Relaxed point defects in SrGa2O4 (P21/c)

Each is one defect in a periodic cell, named by the atoms that it adds and removes. Nearby atoms may have rearranged, and its site needn't be the most stable one. Unless it was free, the lattice is the bulk crystal's, which may come from another functional.

Na in place of one Sr atom (Ga32NaO64Sr15, charge +2, atomic moments summing to 0.8 μB), loosely relaxed in HSE06:
112
Lattice="8.3873 -8.9895 0.0021 -8.3873 -8.9895 -0.0021 -7.6436 0 -10.6633" pbc="T T T"
O -3.738 -13.809 -10.418
O -6.298 -13.066 -10.384
O -13.845 -9.802 -10.265
O -5.952 -9.816 -10.204
O -5.85 -3.863 -10.195
O -6.067 -15.878 -9.991
O -6.419 -6.762 -9.87
O -3.597 -5.961 -9.93
Ga -10.349 -5.058 -9.687
Ga -1.919 -5.332 -9.523
Ga -5.369 -14.32 -9.406
Ga -9.709 -8.318 -9.361
Ga -0.987 -8.256 -9.441
Ga -5.276 -5.435 -9.398
Sr -7.796 -11.394 -9.326
Sr -7.727 -2.551 -9.288
Ga -14.5 -8.505 -9.164
Sr -12.253 -11.394 -9.067
O -3.323 -9.716 -9.06
Ga -6.344 -8.417 -9.122
O 0.516 -9.019 -8.797
O -10.34 -6.658 -8.8
O -8.093 -8.753 -8.572
O -10.163 -12.779 -8.548
O -1.685 -12.662 -8.534
O -10.736 -9.572 -8.49
O -2.138 -9.583 -8.481
O -1.306 -6.752 -8.491
Na -3.929 -11.88 -8.412
O -4.943 -13.972 -7.661
O -4.881 -4.949 -7.646
O -6.1 -11.284 -7.49
O -5.449 -8.285 -7.502
O -6.008 -2.221 -7.51
O -5.493 -17.263 -7.432
O -7.674 -4.653 -7.27
O -7.748 -13.729 -7.205
Sr -3.462 -6.775 -6.959
Ga -9.397 -12.978 -6.884
Ga -0.963 -13.014 -6.865
Sr -3.491 -15.789 -6.814
Ga -6.189 -12.936 -6.704
Ga -10.393 -9.953 -6.718
Sr 0.479 -7.157 -6.671
Sr -7.971 -7.072 -6.682
Ga -6.074 -3.905 -6.74
Ga -5.368 -9.875 -6.596
Ga -2.005 -10.098 -6.482
Ga -5.364 -0.855 -6.466
O -9.234 -11.288 -6.202
O -3.697 -10.597 -6.182
O -0.77 -11.343 -6.122
O -3.668 -1.474 -6.106
O -1.517 -8.454 -5.876
O -1.728 -14.276 -5.785
O -9.911 -8.385 -5.844
O -1.805 -5.243 -5.791
O -6.103 -12.736 -4.873
O -6.098 -9.59 -4.918
O -5.897 -3.733 -4.916
O 2.22 -9.596 -4.819
O -3.925 -7.473 -4.628
O -6.764 -6.738 -4.578
O -4.015 -16.544 -4.475
O 1.456 -6.702 -4.389
Ga -2.293 -17.165 -4.176
Ga -2.292 -8.204 -4.203
Sr -8.024 -10.81 -4.101
Ga -5.581 -8.031 -4.064
Ga -1.551 -14.115 -3.957
Sr 0.383 -11.024 -3.955
Ga -1.67 -5.197 -4.011
Ga 2.674 -8.033 -3.931
Ga -6.608 -5.067 -3.877
Sr -4.266 -11.222 -3.761
Sr -4.102 -2.276 -3.824
Ga 1.629 -5.003 -3.728
O 0.091 -13.453 -3.408
O -2.217 -9.784 -3.284
O -2.086 -0.781 -3.259
O -1.636 -15.786 -3.164
O -1.629 -6.83 -3.184
O -0.148 -4.359 -3.17
O -2.755 -13.04 -3.092
O -2.782 -4.134 -2.957
O -5.211 -8.467 -2.304
O -6.347 -11.231 -2.239
O -5.823 -5.29 -2.219
O 0.334 -9.256 -2.132
O 2.903 -8.337 -2.123
O 2.441 -5.202 -2.104
O -8.008 -8.868 -1.963
O 2.649 -11.319 -1.935
Sr -3.72 -6.608 -1.667
Ga -1.448 -3.79 -1.719
Ga -1.41 -9.635 -1.608
Sr 4.592 -6.636 -1.624
Ga -1.294 -0.539 -1.602
Sr 0.166 -15.36 -1.406
Ga -6.389 -9.561 -1.412
Sr 0.231 -6.779 -1.435
Ga -2.416 -12.6 -1.323
Ga 1.966 -9.695 -1.317
Ga -5.785 -12.614 -1.162
Ga 2.617 -12.883 -1.025
O -1.28 -11.27 -0.852
O -1.11 -2.235 -0.91
O -4.078 -12.089 -0.741
O -1.857 -14.169 -0.503
O -2.014 -8.263 -0.541
O 6.287 -8.287 -0.523
O -1.597 -5.136 -0.499

Na in place of one Sr atom (Ga32NaO64Sr15, charge +1), loosely relaxed in HSE06:
112
Lattice="8.3873 -8.9895 0.0021 -8.3873 -8.9895 -0.0021 -7.6436 0 -10.6633" pbc="T T T"
O -3.711 -13.847 -10.458
O -6.252 -13.067 -10.389
O -5.771 -9.859 -10.16
O -13.892 -9.82 -10.25
O -5.88 -3.893 -10.202
O -6.041 -15.873 -9.987
O -3.615 -5.885 -10.019
O -6.393 -6.824 -9.881
Ga -10.329 -5.083 -9.704
Ga -1.934 -5.363 -9.514
Ga -5.316 -14.317 -9.398
Ga -1.168 -8.386 -9.359
Ga -9.72 -8.347 -9.38
Ga -5.288 -5.462 -9.402
Sr -7.749 -11.441 -9.282
Sr -7.756 -2.543 -9.286
Ga -6.172 -17.492 -9.168
Sr -12.271 -11.404 -9.081
Ga -6.309 -8.471 -9.098
Na -3.965 -11.203 -9.018
O 0.463 -9.014 -8.826
O -10.279 -6.671 -8.783
O -8.094 -8.874 -8.692
O -10.187 -12.794 -8.551
O -1.657 -12.674 -8.582
O -10.797 -9.537 -8.474
O -1.35 -6.786 -8.495
O -2.213 -9.678 -8.403
O -3.526 -9.02 -8.25
O -4.88 -4.978 -7.658
O -4.936 -14.059 -7.642
O -5.914 -11.25 -7.533
O -6.016 -2.254 -7.517
O -5.542 -17.281 -7.429
O -5.702 -8.216 -7.366
O -7.694 -13.608 -7.309
O -7.69 -4.694 -7.27
Sr -3.479 -6.865 -6.956
Ga -9.376 -12.975 -6.909
Ga -0.988 -13.03 -6.891
Sr -3.484 -15.824 -6.833
Ga -6.091 -3.944 -6.754
Ga -6.086 -12.895 -6.75
Ga -10.419 -9.957 -6.719
Sr -7.94 -7.125 -6.72
Sr 0.452 -7.097 -6.719
Ga -5.21 -9.833 -6.593
Ga -1.981 -10.087 -6.54
Ga -5.397 -0.876 -6.477
O -0.756 -11.364 -6.153
O -9.252 -11.286 -6.217
O -3.692 -1.482 -6.114
O -3.623 -10.51 -5.921
O -1.762 -14.274 -5.785
O -1.422 -8.481 -5.824
O -9.905 -8.406 -5.833
O -1.695 -5.297 -5.823
O -6.099 -12.733 -4.906
O -6.074 -9.622 -4.915
O -5.898 -3.758 -4.931
O 2.227 -9.623 -4.805
O -6.776 -6.764 -4.578
O -4.01 -16.546 -4.483
O -3.899 -7.474 -4.547
O 1.471 -6.707 -4.417
Ga -2.288 -17.166 -4.167
Ga -2.259 -8.257 -4.201
Sr -8.012 -10.807 -4.129
Ga -5.586 -8.061 -4.07
Ga -1.556 -14.112 -3.963
Sr 0.325 -10.998 -3.986
Ga -1.633 -5.246 -4.036
Ga 2.679 -8.043 -3.949
Ga -6.629 -5.085 -3.899
Ga 1.649 -5.005 -3.762
Sr -4.103 -2.309 -3.841
Sr -4.267 -11.204 -3.687
O 0.084 -13.441 -3.413
O -2.106 -0.784 -3.253
O -1.64 -15.783 -3.156
O -2.169 -9.816 -3.238
O -1.577 -6.869 -3.193
O -0.131 -4.376 -3.195
O -2.758 -13.058 -3.067
O -2.76 -4.174 -3.003
O -5.251 -8.497 -2.295
O -6.415 -11.246 -2.223
O -5.831 -5.312 -2.245
O 2.892 -8.33 -2.135
O 2.448 -5.205 -2.132
O 0.352 -9.3 -2.046
O 2.74 -11.321 -1.89
O -8.065 -8.858 -1.901
Sr -3.713 -6.641 -1.736
Ga -1.436 -3.824 -1.747
Ga -1.404 -9.664 -1.556
Sr 4.594 -6.647 -1.633
Ga -1.35 -0.552 -1.571
Sr 0.168 -15.359 -1.375
Ga -6.439 -9.572 -1.396
Sr 0.258 -6.795 -1.446
Ga -2.431 -12.613 -1.298
Ga 2.01 -9.708 -1.297
Ga -5.811 -12.628 -1.164
Ga 2.645 -12.922 -1.052
O -1.148 -2.265 -0.922
O -4.105 -12.045 -0.79
O -1.302 -11.292 -0.775
O -2.072 -8.28 -0.555
O -1.856 -14.179 -0.489
O 6.148 -8.377 -0.474
O -1.584 -5.174 -0.53

Na in place of one Sr atom (Ga32NaO64Sr15, atomic moments summing to 0.9 μB), relaxed in HSE06:
112
Lattice="8.3873 -8.9895 0.0021 -8.3873 -8.9895 -0.0021 -7.6436 0 -10.6633" pbc="T T T"
O -5.974 -13.046 -10.298
O -13.846 -9.746 -10.278
O -5.606 -9.786 -10.249
O -5.821 -3.91 -10.206
O -6.437 -15.845 -9.853
O -6.418 -6.787 -9.922
O -11.993 -5.952 -9.893
O -3.568 -5.974 -9.886
Ga -10.321 -5.287 -9.476
Ga -1.875 -5.33 -9.487
Ga -5.302 -14.478 -9.355
Ga -5.266 -5.474 -9.38
Sr -7.607 -11.537 -9.268
Na -3.75 -11.068 -9.292
Ga -1.194 -8.413 -9.265
Sr -7.787 -2.651 -9.285
Ga -6.276 -17.527 -9.174
Ga -6.282 -8.462 -9.2
Ga -9.594 -8.384 -9.245
Sr -12.233 -11.298 -9.095
O 0.413 -9.171 -8.782
O -7.967 -9.059 -8.705
O -10.2 -12.756 -8.524
O -1.76 -12.727 -8.52
O -9.698 -6.706 -8.465
O -1.232 -6.725 -8.479
O -10.787 -9.454 -8.347
O -2.429 -9.389 -8.313
O -4.963 -5.101 -7.599
O -5.94 -2.287 -7.556
O -5.521 -17.328 -7.49
O -5.095 -14.248 -7.542
O -5.714 -11.291 -7.531
O -5.53 -8.246 -7.515
O -7.71 -13.462 -7.239
O -7.732 -4.556 -7.211
Sr -3.373 -6.894 -7.063
Sr -3.42 -15.895 -6.949
Ga -1.065 -12.975 -6.832
Ga -9.428 -12.935 -6.843
Sr 0.619 -6.982 -6.783
Ga -6.019 -12.915 -6.708
Sr -7.906 -7.048 -6.729
Ga -6.068 -3.937 -6.716
Ga -10.414 -9.93 -6.595
Ga -1.938 -9.873 -6.634
Ga -5.43 -9.801 -6.554
Ga -5.394 -0.891 -6.493
O -9.27 -11.265 -6.124
O -1.002 -11.31 -6.066
O -3.698 -1.433 -6.017
O -3.68 -9.978 -5.81
O -9.813 -8.382 -5.762
O -1.249 -8.389 -5.755
O -1.819 -5.233 -5.785
O -1.792 -14.26 -5.748
O -6.339 -9.607 -4.954
O -5.802 -12.749 -4.894
O 2.158 -9.604 -4.872
O -5.86 -3.715 -4.911
O -3.918 -7.965 -4.836
O -3.966 -16.547 -4.612
O -6.624 -6.668 -4.606
O 1.594 -6.709 -4.509
Ga -2.144 -8.2 -4.17
Ga -2.272 -17.107 -4.144
Ga -5.679 -8.118 -4.098
Ga 2.744 -8.049 -4.044
Ga -1.604 -5.05 -3.978
Ga -1.567 -14.061 -3.943
Sr 0.253 -10.952 -3.935
Sr -8.218 -10.942 -3.914
Ga -6.567 -5.009 -3.828
Ga 1.782 -5.022 -3.837
Sr -4.247 -2.111 -3.69
Sr -4.246 -11.114 -3.636
O 0.101 -13.457 -3.426
O 0.063 -4.457 -3.445
O -1.861 -6.709 -3.161
O -2.139 -0.686 -3.166
O -1.711 -15.705 -3.098
O -2.655 -12.872 -3.067
O -2.112 -9.719 -3.147
O -2.673 -3.873 -3.081
O -5.248 -8.525 -2.36
O 3.106 -8.503 -2.285
O 2.018 -11.262 -2.188
O -6.373 -11.237 -2.214
O -5.794 -5.215 -2.161
O 2.529 -5.207 -2.142
O 0.303 -8.87 -1.927
O -8.068 -8.84 -1.906
Sr 4.586 -6.685 -1.559
Ga -1.362 -9.513 -1.46
Sr -3.816 -6.691 -1.494
Ga -1.371 -0.495 -1.485
Ga -6.457 -9.565 -1.411
Ga 1.924 -9.589 -1.392
Sr 0.068 -6.396 -1.417
Sr 0.119 -15.322 -1.345
Ga -2.372 -12.498 -1.281
Ga -2.401 -3.503 -1.286
Ga -5.768 -12.631 -1.178
Ga 2.65 -12.642 -1.132
O -4.073 -12 -0.778
O -1.188 -2.198 -0.84
O 4.317 -12.01 -0.73
O -1.218 -11.185 -0.746
O -1.845 -14.073 -0.471
O -1.845 -5.073 -0.456
O -2.134 -8.237 -0.4
O 6.224 -8.243 -0.405

Na in place of one Sr atom (Ga32NaO64Sr15, charge -1), relaxed in HSE06:
112
Lattice="8.3873 -8.9895 0.0021 -8.3873 -8.9895 -0.0021 -7.6436 0 -10.6633" pbc="T T T"
O -5.968 -13.026 -10.305
O -13.87 -9.762 -10.256
O -5.597 -9.796 -10.251
O -5.852 -3.927 -10.218
O -11.985 -5.941 -9.975
O -3.573 -5.928 -9.957
O -6.422 -15.833 -9.864
O -6.399 -6.813 -9.885
Ga -10.321 -5.312 -9.488
Ga -1.884 -5.341 -9.484
Ga -5.276 -14.47 -9.39
Ga -5.258 -5.479 -9.385
Sr -7.633 -11.528 -9.29
Na -3.775 -11.097 -9.283
Ga -9.596 -8.391 -9.261
Ga -1.231 -8.427 -9.26
Sr -7.804 -2.617 -9.268
Ga -6.278 -17.509 -9.171
Ga -6.253 -8.492 -9.163
Sr -12.244 -11.322 -9.077
O 0.408 -9.13 -8.776
O -7.965 -9.05 -8.705
O -10.18 -12.765 -8.518
O -1.753 -12.759 -8.52
O -9.726 -6.728 -8.454
O -1.292 -6.743 -8.462
O -10.771 -9.487 -8.362
O -2.422 -9.462 -8.345
O -5.034 -14.199 -7.584
O -5.833 -11.275 -7.562
O -4.926 -5.066 -7.617
O -5.518 -17.32 -7.482
O -5.488 -8.28 -7.487
O -5.954 -2.287 -7.549
O -7.701 -13.524 -7.246
O -7.714 -4.611 -7.22
Sr -3.421 -15.873 -6.932
Sr -3.394 -6.881 -6.937
Ga -9.4 -12.951 -6.839
Ga -1.038 -12.983 -6.836
Ga -6.021 -12.911 -6.744
Sr -7.901 -7.094 -6.723
Sr 0.522 -7.035 -6.745
Ga -6.072 -3.946 -6.724
Ga -10.409 -9.95 -6.608
Ga -2.018 -9.959 -6.629
Ga -5.322 -9.861 -6.534
Ga -5.395 -0.889 -6.497
O -9.255 -11.275 -6.127
O -0.87 -11.298 -6.138
O -3.697 -1.448 -6.03
O -3.657 -10.262 -5.874
O -9.819 -8.404 -5.765
O -1.382 -8.406 -5.775
O -1.772 -5.24 -5.767
O -1.803 -14.241 -5.744
O -5.824 -12.739 -4.924
O -6.231 -9.563 -4.929
O 2.175 -9.594 -4.867
O -5.845 -3.743 -4.922
O -3.954 -16.546 -4.6
O -3.939 -7.479 -4.588
O -6.782 -6.689 -4.539
O 1.61 -6.695 -4.529
Ga -2.258 -8.143 -4.176
Ga -2.259 -17.118 -4.14
Ga -5.621 -8.028 -4.083
Sr -8.131 -10.895 -3.954
Ga 2.75 -8.034 -4.039
Ga -1.565 -5.074 -3.956
Ga -1.568 -14.055 -3.941
Sr 0.24 -10.9 -3.948
Ga 1.777 -5.004 -3.852
Ga -6.611 -5.005 -3.842
Sr -4.24 -11.122 -3.692
Sr -4.235 -2.164 -3.705
O 0.079 -4.396 -3.453
O 0.075 -13.387 -3.436
O -2.161 -9.686 -3.163
O -2.145 -0.703 -3.17
O -1.685 -15.711 -3.11
O -1.669 -6.734 -3.135
O -2.702 -3.956 -3.051
O -2.703 -12.926 -3.041
O -5.282 -8.477 -2.314
O 3.083 -8.459 -2.27
O -6.353 -11.227 -2.207
O 2.04 -11.242 -2.211
O -5.83 -5.194 -2.173
O 2.526 -5.2 -2.155
O -8.081 -8.867 -1.891
O 0.3 -8.892 -1.94
Sr 4.609 -6.652 -1.59
Sr -3.778 -6.641 -1.624
Ga -1.388 -9.49 -1.489
Ga -1.384 -0.506 -1.48
Sr 0.139 -15.352 -1.366
Ga -6.448 -9.557 -1.396
Ga 1.924 -9.584 -1.39
Sr 0.1 -6.411 -1.393
Ga -2.38 -12.503 -1.271
Ga -2.399 -3.517 -1.273
Ga -5.764 -12.629 -1.177
Ga 2.646 -12.628 -1.146
O -1.234 -11.17 -0.78
O -1.204 -2.203 -0.825
O -4.073 -12.029 -0.726
O 4.317 -12.008 -0.733
O -1.811 -14.067 -0.453
O -2.14 -8.222 -0.409
O 6.208 -8.247 -0.408
O -1.811 -5.074 -0.446

Na in place of one Sr atom (Ga32NaO64Sr15, charge +3, atomic moments summing to 1.7 μB), relaxed in HSE06:
112
Lattice="8.3873 -8.9895 0.0021 -8.3873 -8.9895 -0.0021 -7.6436 0 -10.6633" pbc="T T T"
O -3.721 -13.823 -10.424
O -6.276 -13.041 -10.387
O -13.875 -9.815 -10.228
O -5.904 -9.84 -10.192
O -3.62 -5.528 -10.165
O -6.005 -3.845 -10.22
O -6.041 -15.875 -10.006
O -6.274 -6.805 -9.908
Ga -10.335 -5.077 -9.678
Ga -10.248 -14.24 -9.512
Ga -1.035 -8.221 -9.463
Ga -5.352 -14.312 -9.424
Ga -9.698 -8.318 -9.364
Ga -5.371 -5.351 -9.388
Sr -7.784 -11.379 -9.323
Sr -7.801 -2.471 -9.261
O -3.199 -9.907 -9.227
Ga -6.115 -17.469 -9.146
Ga -6.3 -8.442 -9.113
Sr -12.279 -11.388 -8.963
O 0.487 -8.898 -8.766
O -10.288 -6.658 -8.749
O -8.061 -8.743 -8.599
O -10.151 -12.734 -8.508
O -1.694 -12.664 -8.535
O -10.717 -9.577 -8.493
O -2.137 -9.576 -8.513
O -1.539 -6.758 -8.516
Na -3.951 -11.912 -8.414
O -4.948 -13.968 -7.67
O -4.867 -4.908 -7.679
O -6.124 -11.282 -7.471
O -5.423 -8.288 -7.486
O -6.048 -2.21 -7.501
O -5.496 -17.253 -7.415
O -7.678 -4.669 -7.279
O -7.767 -13.735 -7.228
Ga -0.967 -13.011 -6.876
Sr -3.504 -15.774 -6.805
Ga -9.387 -12.946 -6.845
Sr -3.509 -6.744 -6.827
Ga -6.203 -12.951 -6.721
Ga -10.389 -9.948 -6.717
Sr 0.428 -7.15 -6.677
Sr -8.003 -7.076 -6.688
Ga -6.1 -3.896 -6.742
Ga -5.373 -9.882 -6.588
Ga -2.011 -10.094 -6.524
Ga -5.371 -0.85 -6.464
O -9.228 -11.264 -6.155
O -0.762 -11.325 -6.155
O -3.695 -10.62 -6.229
O -3.676 -1.512 -6.165
O -1.561 -8.45 -5.886
O -9.945 -8.368 -5.852
O -1.755 -14.24 -5.773
O -1.79 -5.234 -5.775
O -6.106 -12.76 -4.888
O -6.049 -9.606 -4.887
O -5.902 -3.742 -4.928
O 2.252 -9.605 -4.803
O -6.766 -6.741 -4.583
O -3.917 -7.443 -4.521
O -4.015 -16.5 -4.424
O 1.445 -6.722 -4.431
Ga -2.294 -17.164 -4.176
Ga -2.282 -8.222 -4.186
Sr -7.994 -10.816 -4.063
Ga -1.534 -14.118 -3.956
Sr 0.403 -11.014 -3.984
Ga -5.591 -8.032 -4.022
Ga -1.648 -5.209 -3.993
Sr -4.231 -11.287 -3.873
Ga 2.669 -8.031 -3.93
Ga -6.616 -5.065 -3.88
Ga 1.605 -5.03 -3.759
Sr -4.081 -2.316 -3.849
O 0.084 -13.427 -3.402
O -2.228 -9.816 -3.287
O -2.115 -0.78 -3.267
O -1.611 -15.788 -3.174
O -1.558 -6.858 -3.2
O -0.137 -4.341 -3.175
O -2.785 -13.101 -3.037
O -2.78 -4.179 -2.932
O -6.141 -11.23 -2.201
O -5.26 -8.403 -2.246
O -5.827 -5.279 -2.228
O 0.313 -9.346 -2.095
O 2.842 -8.289 -2.108
O 2.4 -5.24 -2.131
O -8.007 -8.967 -2
O 2.685 -11.309 -1.945
Sr -3.706 -6.581 -1.697
Sr 4.605 -6.616 -1.734
Ga -1.45 -3.814 -1.691
Ga -1.448 -9.644 -1.6
Ga -1.322 -0.556 -1.611
Sr 0.232 -15.427 -1.438
Ga -6.372 -9.564 -1.378
Sr 0.252 -6.83 -1.435
Ga -2.355 -12.695 -1.303
Ga 1.983 -9.708 -1.311
Ga 2.515 -3.7 -1.15
Ga 2.637 -12.874 -1.034
O -1.132 -2.241 -0.906
O -1.488 -11.237 -0.745
O 6.284 -8.266 -0.553
O -1.734 -14.205 -0.457
O -4.096 -12.545 -0.51
O -2.017 -8.25 -0.545
O -1.574 -5.166 -0.483
